Relaxed structures from a DFT study of Si substituting for Ni at the Σ3 (111)[1-10] symmetric tilt grain boundary in CsCl-type NiAl

They can include metastable forms and reference structures, such as a clean host or a free molecule. Learned potentials proposed many of the starting structures, and made any amorphous part.

A periodic cell (Al64Ni63Si), relaxed in r2SCAN with the first 20 atoms held:
128
Lattice="8.0999 0 0 4.05 7.0148 0 0 0 27.1272" pbc="T T T"
Al 1.012 0.585 0
Al 5.062 0.585 0
Al 3.037 4.092 0
Al 7.087 4.092 0
Ni 5.062 2.923 1.181
Ni 9.112 2.923 1.181
Ni 7.087 6.43 1.181
Ni 11.137 6.43 1.181
Al 3.037 1.754 1.759
Al 7.087 1.754 1.759
Al 5.062 5.261 1.759
Al 9.112 5.261 1.759
Al 3.037 1.754 25.368
Al 7.087 1.754 25.368
Al 5.062 5.261 25.368
Al 9.112 5.261 25.368
Ni 5.062 2.923 25.946
Ni 9.112 2.923 25.946
Ni 7.087 6.43 25.946
Ni 11.137 6.43 25.946
Ni 1.013 0.585 2.576
Ni 5.063 0.585 2.579
Ni 3.038 4.093 2.579
Ni 7.088 4.092 2.579
Al 5.066 2.925 3.524
Al 9.116 2.925 3.52
Al 7.091 6.432 3.52
Al 11.141 6.433 3.521
Ni 3.041 1.756 4.279
Ni 7.093 1.756 4.279
Ni 5.067 5.266 4.279
Ni 9.117 5.264 4.269
Al 1.018 0.588 5.096
Al 5.068 0.592 5.106
Al 3.046 4.094 5.106
Al 7.09 4.094 5.105
Ni 5.069 2.927 5.984
Ni 9.12 2.923 5.971
Ni 7.091 6.437 5.971
Ni 11.15 6.438 5.971
Al 9.12 5.266 6.721
Al 3.048 1.76 6.77
Al 7.091 1.761 6.769
Al 5.07 5.261 6.769
Ni 1.02 0.589 7.545
Ni 5.071 0.574 7.584
Ni 3.032 4.105 7.584
Ni 7.11 4.105 7.584
Al 5.07 2.928 8.429
Al 9.12 2.919 8.456
Al 7.087 6.44 8.456
Al 11.153 6.44 8.456
Ni 9.121 5.267 9.121
Ni 3.051 1.762 9.257
Ni 7.091 1.762 9.255
Ni 5.071 5.261 9.255
Al 5.071 0.549 10.035
Al 1.022 0.59 9.958
Al 3.01 4.118 10.035
Al 7.133 4.119 10.035
Ni 5.074 2.929 10.894
Ni 9.123 2.816 11.115
Ni 7 6.494 11.115
Ni 11.247 6.494 11.114
Al 3.155 1.822 11.742
Al 6.99 1.821 11.739
Al 5.072 5.144 11.74
Al 9.123 5.268 11.669
Ni 5.073 0.573 12.394
Ni 3.032 4.107 12.394
Ni 7.113 4.107 12.394
Si 1.022 0.591 12.479
Al 5.074 2.93 13.584
Al 9.125 3.083 13.626
Al 7.233 6.362 13.625
Al 11.016 6.361 13.625
Ni 1.025 0.592 14.672
Ni 5.074 0.593 14.776
Ni 3.05 4.099 14.776
Ni 7.099 4.099 14.776
Al 3.052 1.763 15.341
Al 7.096 1.763 15.341
Al 5.074 5.265 15.341
Al 9.124 5.268 15.448
Ni 5.075 2.931 16.17
Ni 9.124 2.907 16.15
Ni 7.079 6.449 16.15
Ni 11.17 6.449 16.151
Al 1.022 0.591 17.087
Al 5.072 0.585 17.114
Al 3.042 4.1 17.114
Al 7.101 4.101 17.115
Ni 3.045 1.758 17.863
Ni 7.098 1.758 17.862
Ni 5.071 5.269 17.862
Ni 9.121 5.266 17.933
Al 5.07 2.928 18.69
Al 9.12 2.922 18.691
Al 7.09 6.438 18.691
Al 11.15 6.438 18.691
Ni 1.019 0.589 19.549
Ni 5.069 0.588 19.557
Ni 3.043 4.097 19.557
Ni 7.096 4.097 19.557
Al 3.044 1.758 20.355
Al 7.095 1.758 20.355
Al 5.069 5.266 20.355
Al 9.119 5.266 20.378
Ni 5.069 2.927 21.153
Ni 9.119 2.924 21.163
Ni 7.092 6.436 21.163
Ni 11.147 6.436 21.162
Al 1.018 0.588 22.021
Al 5.068 0.59 22.024
Al 3.044 4.095 22.024
Al 7.092 4.095 22.024
Ni 3.041 1.756 22.844
Ni 7.093 1.756 22.843
Ni 5.067 5.265 22.843
Ni 9.117 5.264 22.851
Al 5.066 2.925 23.606
Al 9.115 2.924 23.608
Al 7.09 6.433 23.608
Al 11.142 6.433 23.608
Ni 5.063 0.585 24.549
Ni 3.038 4.093 24.548
Ni 7.088 4.093 24.548
Ni 1.013 0.585 24.551

A periodic cell (Al64Ni63Si), relaxed in r2SCAN with the first 20 atoms held:
128
Lattice="8.0999 0 0 4.05 7.0148 0 0 0 27.1272" pbc="T T T"
Al 1.012 0.585 0
Al 5.062 0.585 0
Al 3.037 4.092 0
Al 7.087 4.092 0
Ni 5.062 2.923 1.181
Ni 9.112 2.923 1.181
Ni 7.087 6.43 1.181
Ni 11.137 6.43 1.181
Al 3.037 1.754 1.759
Al 7.087 1.754 1.759
Al 5.062 5.261 1.759
Al 9.112 5.261 1.759
Al 3.037 1.754 25.368
Al 7.087 1.754 25.368
Al 5.062 5.261 25.368
Al 9.112 5.261 25.368
Ni 5.062 2.923 25.946
Ni 9.112 2.923 25.946
Ni 7.087 6.43 25.946
Ni 11.137 6.43 25.946
Ni 1.013 0.585 2.578
Ni 5.063 0.584 2.578
Ni 3.037 4.093 2.579
Ni 7.089 4.093 2.579
Al 5.065 2.925 3.518
Al 9.115 2.924 3.524
Al 7.09 6.433 3.524
Al 11.141 6.433 3.523
Ni 3.045 1.759 4.276
Ni 7.088 1.759 4.276
Ni 5.066 5.26 4.276
Ni 9.117 5.264 4.267
Al 1.017 0.588 5.098
Al 5.067 0.582 5.107
Al 3.037 4.098 5.107
Al 7.098 4.098 5.106
Ni 5.069 2.927 5.96
Ni 9.119 2.923 5.98
Ni 7.09 6.437 5.98
Ni 11.148 6.437 5.981
Al 3.045 1.759 6.749
Al 7.092 1.759 6.749
Al 5.069 5.264 6.749
Al 9.118 5.265 6.77
Ni 1.019 0.589 7.577
Ni 5.069 0.608 7.586
Ni 3.061 4.087 7.586
Ni 7.077 4.087 7.586
Al 9.119 2.934 8.433
Al 7.099 6.431 8.433
Al 11.138 6.431 8.433
Al 5.069 2.927 8.461
Ni 3.001 1.733 9.198
Ni 7.137 1.733 9.198
Ni 5.069 5.315 9.198
Ni 9.12 5.266 9.27
Al 1.02 0.59 10.037
Al 5.069 0.574 10.008
Al 3.031 4.104 10.008
Al 7.11 4.106 10.008
Ni 9.121 2.944 10.977
Ni 7.11 6.428 10.977
Ni 11.134 6.429 10.977
Si 5.071 2.929 11.232
Al 2.952 1.705 11.802
Al 7.19 1.707 11.805
Al 9.122 5.267 11.83
Al 5.072 5.374 11.805
Ni 5.071 0.704 12.35
Ni 3.145 4.04 12.35
Ni 6.999 4.042 12.35
Ni 1.02 0.59 12.419
Al 9.123 2.948 13.579
Al 7.114 6.427 13.579
Al 11.131 6.427 13.58
Al 5.073 2.929 13.763
Ni 5.073 0.58 14.75
Ni 3.038 4.104 14.75
Ni 1.023 0.591 14.762
Ni 7.107 4.104 14.75
Al 3.043 1.757 15.355
Al 7.102 1.757 15.355
Al 5.072 5.273 15.355
Al 9.122 5.267 15.359
Ni 5.073 2.929 16.216
Ni 9.122 2.93 16.154
Ni 7.098 6.436 16.154
Ni 11.146 6.436 16.154
Al 1.02 0.59 17.105
Al 5.07 0.584 17.103
Al 3.04 4.1 17.103
Al 7.101 4.1 17.103
Ni 3.047 1.76 17.872
Ni 7.093 1.759 17.871
Ni 5.069 5.264 17.871
Ni 9.119 5.266 17.886
Al 5.069 2.927 18.706
Al 9.119 2.926 18.689
Al 7.093 6.435 18.689
Al 11.145 6.435 18.689
Ni 1.018 0.588 19.55
Ni 5.068 0.585 19.555
Ni 3.04 4.097 19.555
Ni 7.097 4.098 19.555
Al 3.043 1.758 20.358
Al 7.094 1.758 20.358
Al 5.068 5.265 20.358
Al 9.119 5.265 20.362
Ni 5.069 2.927 21.164
Ni 9.119 2.927 21.16
Ni 7.094 6.434 21.16
Ni 11.144 6.434 21.16
Al 1.017 0.588 22.02
Al 5.068 0.588 22.023
Al 3.042 4.096 22.023
Al 7.092 4.095 22.023
Ni 3.041 1.756 22.844
Ni 7.092 1.756 22.844
Ni 5.066 5.265 22.844
Ni 9.117 5.264 22.846
Al 5.066 2.925 23.609
Al 9.115 2.925 23.608
Al 7.09 6.432 23.608
Al 11.14 6.432 23.608
Ni 1.012 0.585 24.548
Ni 5.063 0.585 24.549
Ni 3.037 4.093 24.549
Ni 7.088 4.093 24.549

A slab (Al64Ni63Si), relaxed in r2SCAN with the first 20 atoms held:
128
Lattice="8.0999 0 0 4.05 7.0148 0 0 0 38.69" pbc="T T F"
Al 3.035 1.76 18.097
Al 7.085 1.76 18.097
Al 5.06 5.267 18.097
Al 9.11 5.267 18.097
Ni 5.06 2.929 18.69
Ni 9.11 2.929 18.69
Ni 7.085 6.436 18.69
Ni 11.135 6.436 18.69
Al 1.01 0.59 19.867
Al 5.06 0.59 19.867
Al 3.035 4.098 19.867
Al 7.085 4.098 19.867
Ni 5.06 2.929 21.057
Ni 9.11 2.929 21.057
Ni 7.085 6.436 21.057
Ni 11.135 6.436 21.057
Al 3.035 1.76 21.625
Al 7.085 1.76 21.625
Al 5.06 5.267 21.625
Al 9.11 5.267 21.625
Al 5.06 2.924 6.524
Al 9.11 2.924 6.524
Al 7.085 6.432 6.524
Al 11.135 6.432 6.524
Ni 1.01 0.583 7.368
Ni 5.06 0.583 7.368
Ni 3.035 4.09 7.368
Ni 7.085 4.09 7.368
Al 3.035 1.753 8.041
Al 7.085 1.753 8.041
Al 5.06 5.26 8.041
Al 9.11 5.26 8.041
Ni 5.06 2.921 8.957
Ni 9.11 2.921 8.957
Ni 7.085 6.428 8.957
Ni 11.135 6.429 8.957
Al 1.01 0.584 9.782
Al 5.06 0.585 9.782
Al 3.036 4.092 9.782
Al 7.085 4.092 9.782
Ni 3.036 1.755 10.592
Ni 7.085 1.755 10.592
Ni 5.061 5.262 10.592
Ni 9.111 5.262 10.592
Al 5.06 2.924 11.423
Al 9.11 2.924 11.423
Al 7.085 6.431 11.423
Al 11.135 6.431 11.423
Ni 1.01 0.588 12.27
Ni 5.06 0.588 12.271
Ni 3.035 4.096 12.27
Ni 7.085 4.096 12.27
Al 3.035 1.756 13.084
Al 7.085 1.756 13.084
Al 5.06 5.264 13.084
Al 9.11 5.264 13.084
Ni 5.06 2.925 13.887
Ni 9.11 2.925 13.886
Ni 7.085 6.432 13.887
Ni 11.135 6.432 13.887
Al 1.01 0.588 14.75
Al 5.06 0.588 14.751
Al 3.035 4.095 14.751
Al 7.085 4.095 14.751
Ni 3.035 1.757 15.569
Ni 7.085 1.757 15.569
Ni 5.06 5.264 15.569
Ni 9.11 5.264 15.569
Al 5.06 2.927 16.342
Al 9.11 2.927 16.342
Al 7.085 6.434 16.342
Al 11.135 6.434 16.342
Ni 1.01 0.59 17.282
Ni 5.06 0.59 17.284
Ni 3.035 4.098 17.284
Ni 7.085 4.098 17.284
Ni 1.01 0.59 22.467
Ni 5.06 0.588 22.459
Ni 3.034 4.098 22.459
Ni 7.086 4.098 22.459
Al 5.06 2.928 23.395
Al 9.11 2.929 23.401
Al 7.087 6.434 23.401
Al 11.133 6.434 23.401
Ni 3.038 1.76 24.145
Ni 7.082 1.76 24.145
Ni 5.06 5.261 24.144
Ni 9.11 5.265 24.154
Al 1.01 0.59 24.986
Al 5.06 0.585 24.995
Al 3.032 4.099 24.995
Al 7.088 4.099 24.995
Ni 5.06 2.929 25.833
Ni 9.11 2.926 25.856
Ni 7.083 6.438 25.855
Ni 11.137 6.438 25.855
Al 3.037 1.76 26.631
Al 7.083 1.76 26.631
Al 5.06 5.264 26.631
Al 9.11 5.266 26.662
Ni 1.01 0.591 27.473
Ni 5.06 0.607 27.486
Ni 3.049 4.089 27.487
Ni 7.07 4.089 27.487
Al 5.06 2.929 28.342
Al 9.11 2.944 28.327
Al 7.099 6.428 28.327
Al 11.121 6.428 28.327
Ni 3.006 1.742 29.09
Ni 7.113 1.742 29.09
Ni 5.06 5.3 29.091
Ni 9.11 5.267 29.163
Al 1.01 0.592 29.905
Al 5.06 0.637 29.942
Al 3.073 4.076 29.942
Al 7.047 4.076 29.942
Ni 9.11 2.949 30.84
Ni 7.102 6.426 30.84
Ni 11.118 6.426 30.84
Al 3.014 1.748 31.631
Al 7.106 1.748 31.631
Al 5.06 5.292 31.632
Al 9.11 5.268 31.661
Ni 1.01 0.591 32.165
Ni 5.06 0.668 32.248
Ni 3.102 4.06 32.248
Ni 7.018 4.059 32.248
Si 5.06 2.93 32.637

A slab (Al64Ni63Si), relaxed in r2SCAN with the first 20 atoms held:
128
Lattice="8.0999 0 0 4.05 7.0148 0 0 0 38.69" pbc="T T F"
Al 3.035 1.76 18.097
Al 7.085 1.76 18.097
Al 5.06 5.267 18.097
Al 9.11 5.267 18.097
Ni 5.06 2.929 18.69
Ni 9.11 2.929 18.69
Ni 7.085 6.436 18.69
Ni 11.135 6.436 18.69
Al 1.01 0.59 19.867
Al 5.06 0.59 19.867
Al 3.035 4.098 19.867
Al 7.085 4.098 19.867
Ni 5.06 2.929 21.057
Ni 9.11 2.929 21.057
Ni 7.085 6.436 21.057
Ni 11.135 6.436 21.057
Al 3.035 1.76 21.625
Al 7.085 1.76 21.625
Al 5.06 5.267 21.625
Al 9.11 5.267 21.625
Si 1.012 0.592 5.285
Al 9.111 2.898 6.414
Al 7.062 6.445 6.414
Al 11.16 6.445 6.413
Al 5.061 2.923 6.542
Ni 5.061 0.584 7.367
Ni 3.037 4.089 7.369
Ni 7.085 4.089 7.369
Ni 1.011 0.58 7.557
Al 3.045 1.758 8.044
Al 7.077 1.758 8.044
Al 5.061 5.248 8.045
Al 9.111 5.259 7.975
Ni 9.111 2.934 8.925
Ni 7.097 6.423 8.924
Ni 11.126 6.423 8.924
Ni 5.061 2.921 8.991
Al 5.061 0.577 9.773
Al 3.029 4.096 9.774
Al 7.093 4.096 9.774
Al 1.012 0.585 9.874
Ni 3.047 1.761 10.585
Ni 7.077 1.761 10.585
Ni 5.062 5.25 10.584
Ni 9.112 5.262 10.56
Al 5.061 2.924 11.439
Al 9.111 2.926 11.42
Al 7.088 6.43 11.419
Al 11.135 6.43 11.419
Ni 1.011 0.588 12.29
Ni 5.061 0.583 12.26
Ni 3.033 4.097 12.26
Ni 7.09 4.097 12.26
Al 3.038 1.757 13.084
Al 7.084 1.757 13.084
Al 5.061 5.262 13.083
Al 9.111 5.263 13.075
Ni 5.061 2.925 13.893
Ni 9.111 2.924 13.887
Ni 7.086 6.431 13.887
Ni 11.136 6.431 13.887
Al 5.061 0.587 14.745
Al 3.036 4.095 14.746
Al 7.086 4.095 14.746
Al 1.01 0.587 14.752
Ni 3.037 1.757 15.574
Ni 7.084 1.757 15.574
Ni 5.06 5.262 15.574
Ni 9.11 5.264 15.559
Al 5.06 2.927 16.342
Al 9.11 2.93 16.341
Al 7.088 6.432 16.341
Al 11.132 6.432 16.341
Ni 1.01 0.59 17.276
Ni 5.06 0.59 17.282
Ni 3.035 4.097 17.282
Ni 7.085 4.097 17.282
Ni 1.01 0.59 22.464
Ni 5.06 0.591 22.46
Ni 3.036 4.097 22.46
Ni 7.084 4.097 22.46
Al 5.06 2.926 23.401
Al 9.11 2.926 23.395
Al 7.085 6.434 23.395
Al 11.135 6.434 23.395
Ni 3.031 1.754 24.16
Ni 7.089 1.754 24.16
Ni 5.06 5.269 24.159
Ni 9.11 5.263 24.154
Al 1.01 0.587 25.002
Al 5.06 0.591 24.989
Al 3.038 4.093 24.989
Al 7.082 4.093 24.989
Ni 9.11 2.923 25.838
Ni 7.082 6.435 25.838
Ni 11.137 6.435 25.838
Ni 5.06 2.926 25.86
Al 9.11 5.263 26.64
Al 3.033 1.754 26.661
Al 7.086 1.754 26.661
Al 5.06 5.265 26.661
Ni 1.009 0.586 27.498
Ni 5.059 0.58 27.461
Ni 3.03 4.096 27.462
Ni 7.089 4.096 27.462
Al 5.059 2.925 28.338
Al 9.109 2.917 28.321
Al 7.078 6.436 28.321
Al 11.141 6.436 28.321
Ni 9.109 5.262 29.105
Ni 3.009 1.74 29.16
Ni 7.11 1.74 29.16
Ni 5.059 5.292 29.159
Al 5.06 0.585 29.898
Al 3.034 4.094 29.898
Al 7.085 4.094 29.898
Al 1.01 0.586 30.061
Ni 5.059 2.923 30.841
Ni 9.109 2.939 30.813
Ni 7.099 6.423 30.813
Ni 11.12 6.422 30.812
Al 3.007 1.738 31.661
Al 7.112 1.738 31.661
Al 5.06 5.294 31.661
Al 9.11 5.261 31.678
Ni 5.059 0.598 32.157
Ni 3.047 4.085 32.157
Ni 7.073 4.085 32.157

A slab (Al64Ni63Si), relaxed in r2SCAN with the first 20 atoms held:
128
Lattice="8.0999 0 0 4.05 7.0148 0 0 0 38.69" pbc="T T F"
Al 3.035 1.76 18.097
Al 7.085 1.76 18.097
Al 5.06 5.267 18.097
Al 9.11 5.267 18.097
Ni 5.06 2.929 18.69
Ni 9.11 2.929 18.69
Ni 7.085 6.436 18.69
Ni 11.135 6.436 18.69
Al 1.01 0.59 19.867
Al 5.06 0.59 19.867
Al 3.035 4.098 19.867
Al 7.085 4.098 19.867
Ni 5.06 2.929 21.057
Ni 9.11 2.929 21.057
Ni 7.085 6.436 21.057
Ni 11.135 6.436 21.057
Al 3.035 1.76 21.625
Al 7.085 1.76 21.625
Al 5.06 5.267 21.625
Al 9.11 5.267 21.625
Al 5.06 3.448 6.471
Al 6.638 6.175 6.471
Al 11.582 6.175 6.471
Al 9.111 2.928 6.572
Ni 1.01 0.642 7.362
Ni 2.988 4.068 7.365
Ni 7.132 4.068 7.365
Al 3.087 1.726 8.027
Al 7.033 1.726 8.026
Al 9.11 5.327 8.025
Al 5.06 5.266 8.368
Ni 5.06 2.903 8.903
Ni 7.105 6.443 8.906
Ni 11.116 6.443 8.906
Ni 9.11 2.925 8.963
Al 5.06 0.588 9.711
Al 1.01 0.591 9.792
Al 3.032 4.094 9.795
Al 7.088 4.094 9.795
Ni 3.047 1.749 10.567
Ni 7.073 1.749 10.566
Ni 9.11 5.279 10.569
Ni 5.06 5.266 10.729
Al 5.06 2.912 11.412
Al 9.11 2.927 11.413
Al 7.099 6.442 11.412
Al 11.122 6.442 11.412
Ni 1.01 0.587 12.265
Ni 5.06 0.591 12.255
Ni 3.039 4.1 12.268
Ni 7.081 4.1 12.268
Al 3.038 1.758 13.076
Al 7.083 1.758 13.076
Al 5.06 5.266 13.134
Al 9.11 5.269 13.077
Ni 5.06 2.919 13.89
Ni 9.11 2.927 13.861
Ni 7.091 6.439 13.892
Ni 11.129 6.439 13.892
Al 1.01 0.594 14.749
Al 5.06 0.59 14.744
Al 3.031 4.095 14.749
Al 7.089 4.094 14.749
Ni 3.036 1.757 15.573
Ni 7.084 1.757 15.573
Ni 5.06 5.265 15.582
Ni 9.11 5.267 15.575
Al 5.06 2.926 16.341
Al 9.11 2.928 16.334
Al 7.086 6.435 16.342
Al 11.134 6.435 16.342
Ni 1.01 0.591 17.281
Ni 5.06 0.59 17.281
Ni 3.034 4.097 17.277
Ni 7.086 4.097 17.279
Ni 1.008 0.591 22.457
Ni 5.062 0.591 22.457
Ni 3.035 4.098 22.471
Ni 7.085 4.095 22.457
Al 5.061 2.926 23.401
Al 9.109 2.926 23.401
Al 7.085 6.434 23.39
Al 11.135 6.436 23.401
Ni 3.035 1.754 24.153
Ni 7.085 1.757 24.162
Ni 5.063 5.266 24.154
Ni 9.107 5.266 24.154
Al 1.007 0.59 24.99
Al 5.063 0.59 24.99
Al 3.035 4.096 24.992
Al 7.085 4.092 24.99
Ni 7.085 6.435 25.817
Ni 5.063 2.926 25.858
Ni 9.107 2.926 25.859
Ni 11.135 6.437 25.859
Al 3.035 1.757 26.645
Al 5.06 5.264 26.645
Al 9.11 5.264 26.645
Al 7.085 1.757 26.663
Ni 1.003 0.592 27.474
Ni 5.067 0.592 27.474
Ni 3.035 4.095 27.466
Ni 7.085 4.087 27.474
Al 5.059 2.927 28.342
Al 9.111 2.927 28.343
Al 7.085 6.434 28.254
Al 11.135 6.433 28.342
Ni 3.035 1.752 29.127
Ni 5.064 5.267 29.127
Ni 9.105 5.267 29.127
Ni 7.085 1.757 29.174
Al 1 0.593 29.945
Al 5.07 0.593 29.945
Al 3.035 4.096 29.91
Al 7.085 4.085 29.945
Ni 7.085 6.432 30.648
Ni 5.075 2.916 30.872
Ni 9.094 2.916 30.872
Ni 11.135 6.45 30.872
Al 3.035 1.766 31.674
Al 7.085 1.756 31.732
Al 5.051 5.258 31.673
Al 9.118 5.258 31.672
Ni 3.035 4.093 32.166
Ni 1.085 0.543 32.273
Ni 4.985 0.543 32.273
Ni 7.085 4.181 32.274
Si 7.085 6.433 32.969

A slab (Al64Ni63Si), relaxed in r2SCAN with the first 20 atoms held:
128
Lattice="8.0999 0 0 4.05 7.0148 0 0 0 38.69" pbc="T T F"
Al 3.035 1.76 18.097
Al 7.085 1.76 18.097
Al 5.06 5.267 18.097
Al 9.11 5.267 18.097
Ni 5.06 2.929 18.69
Ni 9.11 2.929 18.69
Ni 7.085 6.436 18.69
Ni 11.135 6.436 18.69
Al 1.01 0.59 19.867
Al 5.06 0.59 19.867
Al 3.035 4.098 19.867
Al 7.085 4.098 19.867
Ni 5.06 2.929 21.057
Ni 9.11 2.929 21.057
Ni 7.085 6.436 21.057
Ni 11.135 6.436 21.057
Al 3.035 1.76 21.625
Al 7.085 1.76 21.625
Al 5.06 5.267 21.625
Al 9.11 5.267 21.625
Al 5.06 2.924 6.523
Al 9.11 2.924 6.523
Al 7.085 6.432 6.523
Al 11.135 6.432 6.523
Ni 1.01 0.583 7.367
Ni 5.06 0.583 7.367
Ni 3.035 4.09 7.367
Ni 7.085 4.09 7.367
Al 3.035 1.753 8.04
Al 7.085 1.753 8.04
Al 5.06 5.26 8.04
Al 9.11 5.26 8.04
Ni 5.06 2.921 8.956
Ni 9.11 2.921 8.956
Ni 7.085 6.429 8.956
Ni 11.135 6.429 8.956
Al 1.01 0.584 9.781
Al 5.06 0.584 9.781
Al 3.035 4.092 9.781
Al 7.085 4.092 9.781
Ni 3.035 1.755 10.591
Ni 7.085 1.755 10.591
Ni 5.06 5.262 10.591
Ni 9.11 5.262 10.591
Al 5.06 2.924 11.422
Al 9.11 2.924 11.422
Al 7.085 6.431 11.422
Al 11.135 6.431 11.422
Ni 1.01 0.588 12.27
Ni 5.06 0.588 12.27
Ni 3.035 4.096 12.27
Ni 7.085 4.096 12.27
Al 3.035 1.756 13.083
Al 7.085 1.756 13.083
Al 5.06 5.264 13.083
Al 9.11 5.264 13.083
Ni 5.06 2.925 13.886
Ni 9.11 2.925 13.886
Ni 7.085 6.432 13.886
Ni 11.135 6.432 13.886
Al 5.06 0.588 14.75
Al 3.035 4.095 14.75
Al 7.085 4.095 14.75
Al 1.01 0.588 14.75
Ni 3.035 1.757 15.568
Ni 7.085 1.757 15.568
Ni 5.06 5.264 15.568
Ni 9.11 5.264 15.569
Al 5.06 2.927 16.341
Al 9.11 2.927 16.342
Al 7.085 6.434 16.342
Al 11.135 6.434 16.342
Ni 1.01 0.59 17.283
Ni 5.06 0.59 17.282
Ni 3.035 4.098 17.281
Ni 7.085 4.098 17.281
Ni 1.01 0.59 22.45
Ni 5.06 0.591 22.46
Ni 3.036 4.097 22.46
Ni 7.084 4.097 22.46
Al 5.06 2.927 23.405
Al 9.11 2.926 23.397
Al 7.084 6.435 23.397
Al 11.136 6.435 23.397
Ni 3.032 1.756 24.156
Ni 7.088 1.756 24.156
Ni 5.06 5.268 24.155
Ni 9.11 5.264 24.15
Al 1.01 0.588 24.988
Al 5.06 0.593 24.987
Al 3.039 4.094 24.988
Al 7.081 4.094 24.988
Ni 9.11 2.922 25.847
Ni 7.08 6.437 25.847
Ni 11.14 6.437 25.847
Ni 5.06 2.927 25.876
Al 9.11 5.265 26.625
Al 3.035 1.757 26.655
Al 7.085 1.757 26.655
Al 5.06 5.264 26.655
Ni 1.01 0.589 27.471
Ni 5.06 0.584 27.462
Ni 3.031 4.098 27.464
Ni 7.089 4.098 27.464
Al 5.06 2.926 28.34
Al 9.11 2.921 28.341
Al 7.08 6.437 28.34
Al 11.139 6.437 28.34
Ni 9.11 5.264 29.043
Ni 3.035 1.757 29.15
Ni 7.085 1.757 29.15
Ni 5.06 5.264 29.152
Al 1.01 0.589 29.913
Al 5.06 0.559 29.914
Al 3.01 4.11 29.914
Al 7.11 4.11 29.914
Ni 5.06 2.924 30.831
Ni 9.11 2.857 30.901
Ni 7.025 6.466 30.899
Ni 11.195 6.466 30.899
Al 9.11 5.264 31.607
Al 3.092 1.789 31.66
Al 7.028 1.789 31.66
Al 5.06 5.195 31.661
Ni 5.06 0.573 32.18
Ni 3.022 4.101 32.18
Ni 7.098 4.1 32.18
Si 1.01 0.583 32.487
